Relaxed structures from a DFT study of the reaction Si-CH3 + CH3OH → Si-OCH3 + CH4 of one molecule with one Si-CH3 bond in hydrogenated amorphous silicon carbonitride (SiCN:H) with 39% H (modelled as Si36N22C28H54)

They can include metastable forms, forms that only their symmetry keeps from distorting, and reference structures, such as a clean host or a free molecule. Many lattices were held, and may come from another functional. Learned potentials proposed many of the starting structures, and made any amorphous part.

A cell of the film after the reaction, with the volatile product taken out (28 C, 54 H, 22 N, 1 O and 36 Si atoms), relaxed in r2SCAN+rVV10:
141
Lattice="11.5693 0.2679 -0.4327 0.2692 11.4984 0.0281 -0.4302 0.0328 11.6362" pbc="T T T"
H 7.016 11.521 -0.173
Si 4.548 1.237 -0.005
N 2.405 6.764 0.004
H 5.48 7.734 -0.009
C 7.843 10.972 0.303
Si 8.786 0.888 0.5
H 8.237 3.302 0.461
C 5.34 6.785 0.518
N 4.926 2.887 0.579
H 0.367 3.356 0.753
H 0.436 5.259 0.751
H 11.387 8.354 0.91
H 3.535 9.637 0.891
C 0.153 2.312 0.964
Si 3.377 3.575 1.133
C 7.982 2.499 1.172
H 10.988 2.603 1.334
Si 3.639 6.68 1.268
H 6.109 6.715 1.296
C 0.7 8.737 1.316
H 4.755 10.72 1.269
C 5.021 0.157 1.427
Si 1.734 1.403 1.377
Si 0.318 10.566 1.384
Si 6.241 2.983 1.742
C 10.406 11.689 1.771
Si 6.949 10.931 2.006
N 1.756 11.312 2.029
H 10.68 1.083 2.083
H 8.553 2.754 2.083
H 6.399 4.414 2.119
C 3.321 5.089 2.154
C 2.87 2.3 2.459
H 4.029 8.807 2.496
H 11.526 6.755 2.605
C 3.435 7.904 2.682
Si 4.281 1.145 2.794
H 4.237 4.935 2.753
Si 1.622 8.321 2.898
N 6.253 9.678 3.041
N 7.757 0.274 3.155
N 5.688 2.115 3.166
H 6.846 8.889 3.303
Si 9.648 11.152 3.416
H 9.58 9.664 3.481
Si 2.073 5.352 3.622
C 0.872 6.769 3.568
Si 2.091 11.202 3.708
H 5.594 6.622 3.86
N 1.433 9.648 4.01
Si 2.048 2.531 4.097
N 1.098 3.978 4.103
C 3.892 11.46 4.125
Si 6.837 1.331 4.193
Si 4.261 7.191 4.232
N 1.012 1.127 4.324
H 7.394 3.511 4.405
Si 5.313 10.257 4.436
H 0.594 6.898 4.624
N 3.296 5.788 4.843
N 7.68 2.654 4.88
H 10.712 5.586 4.854
H 1.15 9.364 4.935
N 10.511 11.585 4.981
Si 11.351 1.437 5.084
N 10.467 2.93 5.084
H 5.402 4.28 5.162
C 5.879 0.261 5.36
Si -0.075 4.086 5.439
C 4.715 8.675 5.361
H 9.501 8.497 5.465
C 3.188 2.643 5.633
Si 4.126 0.937 5.659
Si 4.021 4.404 5.691
Si 8.956 2.949 5.978
H 3.839 8.972 5.956
H 5.48 8.333 6.077
H 8.31 9.629 6.13
C 9.301 9.187 6.291
H 6.746 11.595 6.292
H 1.501 9.998 6.424
Si 10.629 10.492 6.423
O 8.899 4.519 6.453
H 0.763 8.376 6.518
N 0.891 4.066 6.88
N 0.704 1.304 6.989
H 1.427 4.922 7.03
C 0.764 9.383 6.96
N 3.777 0.154 7.146
Si 1.866 2.643 7.064
H 6.937 4.869 7.079
H 9.267 8.6 7.215
H 4.471 10.726 7.204
N 8.481 1.935 7.346
H 7.486 2.193 7.406
N 4.035 4.807 7.372
C 7.975 5.053 7.389
H 8.14 6.134 7.444
H 4.125 5.781 7.642
H 5.454 2.752 8.133
C 10.602 11.366 8.113
H 7.165 10.851 8.155
H 8.132 4.619 8.386
Si 0.303 0.703 8.546
H 2.86 8.512 8.507
Si 8.779 0.785 8.616
Si 4.287 3.585 8.569
Si 1.64 9.37 8.608
Si 3.263 0.647 8.696
C 2.78 2.482 8.677
H 11.234 4.896 8.922
H 0.729 5.971 8.902
N 7.724 11.194 8.932
C 2.022 11.13 9.092
H 10.843 6.568 9.397
H 9.247 8.483 9.384
H 5.546 0.983 9.519
Si 10.88 10.221 9.638
N 0.156 2.033 9.721
C 0.087 5.58 9.697
H 4.643 4.243 9.842
N 0.592 8.754 9.877
C 4.64 0.573 9.97
H 6.63 9.144 10.065
Si 1.752 2.562 10.247
C 9.378 9.233 10.18
H 5.137 11.013 10.198
H 8.483 2.529 10.275
Si 7.747 10.1 10.319
C 8.965 1.543 10.367
Si 10.767 1.702 10.635
H 3.548 9.33 10.836
Si 1.879 11.134 10.922
H 9.642 8.67 11.08
N 1.97 3.942 11.309
Si 1.019 5.4 11.287
C 0.015 11.158 11.287
H 5.07 6.002 11.439
Si 1.341 8.387 11.437
C 2.281 1.247 11.453
C 2.73 9.596 11.515

A cell of the film after the reaction, with the volatile product taken out (28 C, 54 H, 22 N, 1 O and 36 Si atoms), relaxed in r2SCAN+rVV10:
141
Lattice="11.5693 0.2679 -0.4327 0.2692 11.4984 0.0281 -0.4302 0.0328 11.6362" pbc="T T T"
H 7.02 11.526 -0.194
Si 4.552 1.243 -0.025
N 2.414 6.769 -0.021
H 5.49 7.75 -0.013
C 7.847 10.977 0.283
H 8.241 3.307 0.441
Si 8.791 0.893 0.48
C 5.347 6.794 0.501
N 4.93 2.893 0.559
H 0.37 3.362 0.732
H 0.442 5.269 0.733
C 0.157 2.317 0.944
H 11.392 8.359 0.888
H 3.54 9.642 0.87
Si 3.381 3.58 1.113
C 7.986 2.504 1.152
Si 3.645 6.686 1.247
H 4.76 10.727 1.248
H 10.992 2.608 1.314
H 6.115 6.711 1.277
C 0.706 8.741 1.294
C 5.026 0.163 1.406
Si 1.739 1.409 1.357
Si 0.323 10.571 1.363
Si 6.245 2.989 1.722
C 10.411 11.693 1.75
Si 6.953 10.936 1.986
N 1.761 11.318 2.008
H 10.685 1.087 2.062
H 8.558 2.759 2.063
H 6.403 4.42 2.099
C 3.326 5.095 2.133
C 2.874 2.306 2.439
H 4.033 8.813 2.476
H 11.529 6.761 2.584
H 4.241 4.942 2.733
C 3.438 7.91 2.662
Si 4.285 1.15 2.774
Si 1.626 8.326 2.877
N 6.257 9.683 3.021
N 7.761 0.279 3.135
N 5.692 2.12 3.146
H 6.85 8.895 3.283
Si 9.652 11.158 3.395
C 0.876 6.775 3.547
H 9.585 9.67 3.461
Si 2.077 5.358 3.601
Si 2.095 11.208 3.687
H 5.597 6.628 3.839
N 1.436 9.654 3.989
Si 2.052 2.538 4.076
N 1.102 3.984 4.08
C 3.896 11.466 4.105
Si 6.842 1.337 4.173
Si 4.265 7.196 4.211
N 1.016 1.133 4.303
H 7.391 3.519 4.391
Si 5.318 10.262 4.416
H 0.598 6.904 4.603
H 10.715 5.591 4.831
N 3.299 5.794 4.821
N 7.683 2.661 4.86
H 1.147 9.372 4.913
N 10.515 11.591 4.96
Si 11.355 1.443 5.063
N 10.47 2.936 5.062
H 5.407 4.288 5.151
C 5.883 0.268 5.34
C 4.72 8.68 5.341
Si -0.072 4.091 5.416
H 9.509 8.502 5.444
Si 4.13 0.944 5.638
C 3.192 2.649 5.612
Si 4.022 4.412 5.673
H 3.844 8.977 5.937
Si 8.959 2.955 5.957
H 5.486 8.337 6.056
H 8.316 9.635 6.104
C 9.306 9.193 6.269
H 6.749 11.602 6.273
O 8.905 4.526 6.428
H 1.506 10.006 6.402
Si 10.633 10.499 6.402
H 0.769 8.384 6.495
N 0.892 4.072 6.858
C 0.769 9.39 6.939
N 0.707 1.312 6.969
Si 1.869 2.651 7.043
H 1.427 4.929 7.009
N 3.782 0.164 7.126
H 6.952 4.866 7.091
H 9.269 8.607 7.194
H 4.474 10.735 7.184
N 8.486 1.943 7.327
H 7.49 2.199 7.386
N 4.029 4.819 7.353
C 7.995 5.069 7.373
H 8.148 6.153 7.4
H 4.098 5.796 7.619
H 7.169 10.858 8.135
C 10.607 11.372 8.092
H 5.463 2.791 8.154
H 8.181 4.659 8.374
Si 0.306 0.71 8.525
H 2.865 8.519 8.485
Si 8.783 0.791 8.596
Si 4.277 3.611 8.564
Si 1.645 9.377 8.586
Si 3.268 0.657 8.675
C 2.781 2.491 8.657
H 11.242 4.899 8.903
H 0.733 5.976 8.883
N 7.728 11.201 8.912
C 2.027 11.137 9.071
H 10.846 6.571 9.376
H 9.252 8.488 9.364
H 5.55 0.997 9.498
Si 10.885 10.226 9.617
N 0.158 2.038 9.701
C 0.091 5.584 9.677
H 4.596 4.289 9.837
C 4.644 0.583 9.949
N 0.598 8.76 9.855
H 6.635 9.15 10.043
Si 1.754 2.568 10.227
C 9.382 9.239 10.159
H 5.144 11.023 10.174
C 8.969 1.548 10.347
H 8.488 2.534 10.255
Si 7.752 10.107 10.299
Si 10.771 1.707 10.616
H 3.554 9.336 10.815
Si 1.884 11.14 10.901
H 9.646 8.677 11.06
N 1.972 3.947 11.29
Si 1.024 5.407 11.267
C 0.02 11.163 11.266
C 2.285 1.253 11.432
H 5.074 6.021 11.41
Si 1.347 8.392 11.415
C 2.735 9.602 11.493

A cell of the film after the gas was taken out (28 C, 54 H, 22 N and 36 Si atoms), relaxed in r2SCAN+rVV10:
140
Lattice="11.5693 0.2679 -0.4327 0.2692 11.4984 0.0281 -0.4302 0.0328 11.6362" pbc="T T T"
C 7.85 10.994 0.058
H 8.252 3.326 0.225
Si 8.793 0.91 0.256
N 4.936 2.912 0.336
C 5.352 6.825 0.277
H 0.372 3.386 0.512
H 0.466 5.286 0.547
H 3.538 9.666 0.649
C 0.159 2.341 0.722
H 11.395 8.382 0.667
C 7.992 2.521 0.931
Si 3.39 3.601 0.891
Si 3.651 6.713 1.026
H 4.76 10.744 1.023
Si 1.741 1.433 1.135
H 10.993 2.63 1.091
H 6.121 6.75 1.053
C 0.709 8.764 1.072
Si 0.326 10.594 1.139
C 5.027 0.18 1.183
Si 6.252 3.005 1.499
C 10.414 11.715 1.526
H 10.687 1.111 1.835
H 8.557 2.77 1.847
Si 6.955 10.949 1.76
N 1.761 11.343 1.788
H 6.406 4.437 1.877
C 3.336 5.119 1.909
C 2.879 2.328 2.217
H 4.038 8.837 2.256
H 11.536 6.782 2.372
C 3.442 7.935 2.442
H 4.253 4.968 2.508
Si 4.287 1.168 2.551
Si 1.629 8.352 2.656
N 6.253 9.699 2.796
N 7.765 0.286 2.909
N 5.694 2.135 2.921
H 6.843 8.908 3.058
H 9.604 9.69 3.236
Si 9.659 11.178 3.171
C 0.885 6.798 3.329
Si 2.09 5.384 3.378
Si 2.092 11.234 3.468
H 5.605 6.656 3.614
N 1.435 9.679 3.767
Si 6.848 1.347 3.942
Si 2.06 2.558 3.855
N 1.113 4.009 3.857
C 3.895 11.488 3.885
Si 4.272 7.221 3.99
N 1.014 1.162 4.085
H 7.299 3.526 4.215
Si 5.318 10.282 4.193
H 0.615 6.929 4.387
N 7.696 2.672 4.606
H 10.734 5.613 4.632
N 3.311 5.815 4.599
H 1.148 9.396 4.692
N 10.516 11.619 4.738
Si 11.35 1.476 4.847
N 10.471 2.978 4.862
H 5.421 4.311 4.933
C 5.886 0.283 5.112
C 4.722 8.702 5.121
Si -0.048 4.109 5.192
H 9.528 8.546 5.181
Si 4.137 0.964 5.416
C 3.2 2.673 5.391
Si 4.035 4.434 5.454
H 8.569 5.497 5.547
Si 8.932 3.022 5.741
H 3.842 8.998 5.712
H 5.486 8.364 5.839
H 8.33 9.634 5.905
C 9.33 9.203 6.035
H 6.761 11.618 6.039
H 1.519 10.036 6.182
Si 10.642 10.522 6.177
H 0.784 8.413 6.267
C 8.654 4.761 6.354
N 0.908 4.103 6.639
N 0.712 1.339 6.748
C 0.781 9.418 6.714
Si 1.878 2.672 6.824
H 1.459 4.953 6.776
N 3.788 0.186 6.905
H 7.718 4.784 6.926
H 9.32 8.582 6.938
H 9.462 5.083 7.021
H 4.468 10.751 6.959
N 8.497 1.978 7.117
N 4.036 4.84 7.133
H 7.534 2.318 7.256
H 4.151 5.814 7.396
H 5.473 2.804 7.926
H 7.117 10.937 7.927
C 10.611 11.394 7.866
Si 0.309 0.734 8.303
Si 4.29 3.628 8.339
H 2.871 8.543 8.266
Si 8.786 0.812 8.366
C 2.79 2.512 8.437
Si 1.65 9.401 8.364
Si 3.273 0.677 8.454
H 0.697 5.96 8.675
N 7.732 11.22 8.685
H 11.208 4.903 8.759
C 2.031 11.162 8.849
H 9.255 8.513 9.136
H 10.832 6.592 9.196
H 5.553 1.02 9.281
Si 10.887 10.25 9.392
N 0.163 2.064 9.479
C 0.069 5.596 9.493
H 4.62 4.3 9.612
N 0.601 8.782 9.631
C 4.648 0.601 9.728
H 6.634 9.171 9.818
C 9.384 9.264 9.931
Si 1.76 2.591 10.007
H 8.49 2.552 10.029
H 5.15 11.041 9.952
C 8.973 1.566 10.123
Si 7.751 10.127 10.068
Si 10.773 1.731 10.393
H 3.558 9.359 10.596
Si 1.887 11.163 10.678
H 9.645 8.703 10.834
C 0.024 11.186 11.042
N 1.979 3.969 11.071
Si 1.03 5.428 11.066
C 2.288 1.276 11.212
H 5.083 6.051 11.189
Si 1.349 8.416 11.192
H 6.594 11.579 11.22
C 2.737 9.625 11.272
Si 4.125 1.295 11.39
N 1.987 6.827 11.398
H 5.059 7.813 11.396
